Relaxed surfaces of Hf2Zn2SiGe (Pmn21)

Miller indices refer to the conventional cell with roughly a = 3.9 Å, b = 6.5 Å, c = 7.7 Å. A slab's termination, or an adsorbate's site, needn't be the most stable one. Unless it was free, the lattice is the bulk crystal's, which may come from another functional.

A (120) slab (8 Ge, 16 Hf, 8 Si and 16 Zn atoms), relaxed in r2SCAN:
48
Lattice="7.7945 0 0 0 10.0881 0 0 0 24.0078" pbc="T T F"
Ge 6.815 7.608 7.392
Si 4.881 2.572 7.471
Hf 5.353 10.006 7.936
Zn 7.36 2.004 8.007
Hf 6.345 4.93 7.961
Zn 4.333 6.964 8.064
Zn 0.454 9.574 8.15
Zn 3.43 4.461 8.248
Ge 2.872 8.927 8.648
Hf 2.669 1.616 8.818
Si 1.002 3.889 8.751
Hf 1.228 6.627 8.861
Ge 6.829 0.444 10.106
Si 4.863 5.481 10.106
Hf 5.26 2.789 10.247
Hf 6.428 7.786 10.271
Zn 7.292 4.99 10.571
Zn 4.377 9.933 10.57
Zn 0.615 2.251 10.837
Zn 3.313 7.246 10.905
Hf 2.563 4.443 11.173
Hf 1.327 9.434 11.205
Ge 2.986 1.703 11.522
Si 0.938 6.76 11.52
Ge 6.883 3.354 12.485
Si 4.835 8.386 12.488
Hf 6.46 0.614 12.835
Hf 5.224 5.711 12.803
Zn 7.21 7.899 13.102
Zn 4.512 2.806 13.171
Zn 3.395 0.067 13.437
Zn 0.48 5.212 13.438
Hf 2.531 7.359 13.737
Hf 1.363 2.268 13.761
Ge 2.932 4.613 13.902
Si 0.966 9.665 13.902
Hf 5.125 8.519 15.147
Hf 6.566 3.442 15.19
Si 4.899 1.168 15.256
Ge 6.769 6.219 15.359
Zn 7.327 0.596 15.76
Zn 4.351 5.571 15.858
Zn 0.436 8.181 15.944
Hf 2.448 0.127 16.047
Zn 3.462 3.053 16.001
Hf 1.456 5.14 16.072
Si 0.984 2.485 16.537
Ge 2.918 7.537 16.615

A (120) slab with H added as an adsorbate (8 Ge, 1 H, 16 Hf, 8 Si and 16 Zn atoms), relaxed in r2SCAN with the first 24 atoms held:
49
Lattice="7.7945 0 0 0 10.0881 0 0 0 24.0078" pbc="T T F"
Ge 6.815 7.608 6.142
Si 4.881 2.572 6.221
Hf 6.345 4.93 6.711
Hf 5.353 10.006 6.686
Zn 7.36 2.004 6.757
Zn 4.333 6.964 6.814
Zn 0.454 9.574 6.9
Zn 3.43 4.461 6.998
Ge 2.872 8.927 7.398
Si 1.002 3.889 7.501
Hf 2.669 1.616 7.568
Hf 1.228 6.627 7.611
Ge 6.829 0.444 8.856
Si 4.863 5.481 8.856
Hf 5.26 2.789 8.997
Hf 6.428 7.786 9.021
Zn 7.292 4.99 9.321
Zn 4.377 9.933 9.32
Zn 0.615 2.251 9.587
Zn 3.313 7.246 9.655
Hf 2.563 4.443 9.923
Hf 1.327 9.434 9.955
Ge 2.986 1.703 10.272
Si 0.938 6.76 10.27
Si 4.835 8.392 11.222
Ge 6.875 3.352 11.269
Hf 5.215 5.705 11.544
Hf 6.474 0.609 11.585
Zn 7.214 7.916 11.816
Zn 4.507 2.804 11.933
Zn 3.403 0.07 12.175
Zn 0.521 5.176 12.168
Hf 1.38 2.264 12.53
Hf 2.547 7.354 12.473
Si 0.975 9.656 12.647
Ge 2.927 4.607 12.672
Ge 6.79 6.311 13.909
Hf 5.134 8.521 13.885
Si 4.932 1.164 13.983
Hf 6.611 3.487 14.016
Zn 7.351 0.594 14.496
Zn 4.383 5.582 14.578
Zn 0.459 8.176 14.705
Hf 2.487 0.067 14.784
Zn 3.543 3.072 14.756
Hf 1.368 5.064 14.874
Si 1.169 2.365 15.266
Ge 2.928 7.492 15.365
H 7.422 4.454 15.533

A (120) slab with H added as an adsorbate (8 Ge, 1 H, 16 Hf, 8 Si and 16 Zn atoms), relaxed in r2SCAN with the first 24 atoms held:
49
Lattice="7.7945 0 0 0 10.0881 0 0 0 24.0078" pbc="T T F"
Ge 6.815 7.608 6.142
Si 4.881 2.572 6.221
Hf 6.345 4.93 6.711
Hf 5.353 10.006 6.686
Zn 7.36 2.004 6.757
Zn 4.333 6.964 6.814
Zn 0.454 9.574 6.9
Zn 3.43 4.461 6.998
Ge 2.872 8.927 7.398
Si 1.002 3.889 7.501
Hf 2.669 1.616 7.568
Hf 1.228 6.627 7.611
Ge 6.829 0.444 8.856
Si 4.863 5.481 8.856
Hf 5.26 2.789 8.997
Hf 6.428 7.786 9.021
Zn 7.292 4.99 9.321
Zn 4.377 9.933 9.32
Zn 0.615 2.251 9.587
Zn 3.313 7.246 9.655
Hf 2.563 4.443 9.923
Hf 1.327 9.434 9.955
Ge 2.986 1.703 10.272
Si 0.938 6.76 10.27
Ge 6.898 3.348 11.241
Si 4.834 8.382 11.235
Hf 5.236 5.719 11.542
Hf 6.454 0.607 11.581
Zn 4.521 2.803 11.922
Zn 7.214 7.894 11.854
Zn 3.392 0.064 12.185
Zn 0.475 5.217 12.186
Hf 2.533 7.345 12.485
Hf 1.376 2.256 12.56
Ge 2.928 4.609 12.631
Si 0.972 9.657 12.64
Hf 6.559 3.428 13.949
Hf 5.139 8.522 13.887
Si 4.872 1.165 14.001
Ge 6.803 6.219 14.107
Zn 7.295 0.607 14.415
Zn 4.371 5.598 14.574
Zn 3.529 3.128 14.728
Zn 0.423 8.208 14.703
Hf 2.429 0.121 14.805
Hf 1.491 5.155 14.83
Si 1.026 2.538 15.265
Ge 2.932 7.552 15.36
H 1.66 1.417 16.258

A (120) slab with H added as an adsorbate (8 Ge, 1 H, 16 Hf, 8 Si and 16 Zn atoms), relaxed in r2SCAN with the first 24 atoms held:
49
Lattice="7.7945 0 0 0 10.0881 0 0 0 24.0078" pbc="T T F"
Ge 6.815 7.608 6.142
Si 4.881 2.572 6.221
Hf 6.345 4.93 6.711
Hf 5.353 10.006 6.686
Zn 7.36 2.004 6.757
Zn 4.333 6.964 6.814
Zn 0.454 9.574 6.9
Zn 3.43 4.461 6.998
Ge 2.872 8.927 7.398
Si 1.002 3.889 7.501
Hf 2.669 1.616 7.568
Hf 1.228 6.627 7.611
Ge 6.829 0.444 8.856
Si 4.863 5.481 8.856
Hf 5.26 2.789 8.997
Hf 6.428 7.786 9.021
Zn 7.292 4.99 9.321
Zn 4.377 9.933 9.32
Zn 0.615 2.251 9.587
Zn 3.313 7.246 9.655
Hf 2.563 4.443 9.923
Hf 1.327 9.434 9.955
Ge 2.986 1.703 10.272
Si 0.938 6.76 10.27
Ge 6.915 3.358 11.232
Si 4.823 8.389 11.24
Hf 6.463 0.614 11.582
Hf 5.209 5.712 11.56
Zn 4.513 2.822 11.862
Zn 7.209 7.903 11.85
Zn 3.361 0.053 12.202
Zn 0.483 5.227 12.185
Hf 1.379 2.272 12.548
Hf 2.525 7.342 12.478
Ge 2.957 4.588 12.691
Si 0.959 9.666 12.678
Si 4.893 1.174 13.902
Hf 6.46 3.473 13.909
Hf 5.127 8.535 13.894
Ge 6.755 6.223 14.099
Zn 7.327 0.598 14.508
Zn 4.328 5.513 14.692
Zn 0.451 8.179 14.684
Hf 1.457 5.125 14.817
Hf 2.492 0.172 14.898
Zn 3.426 2.914 15.076
Si 0.824 2.571 15.232
Ge 2.92 7.544 15.351
H 3.183 1.418 16.213
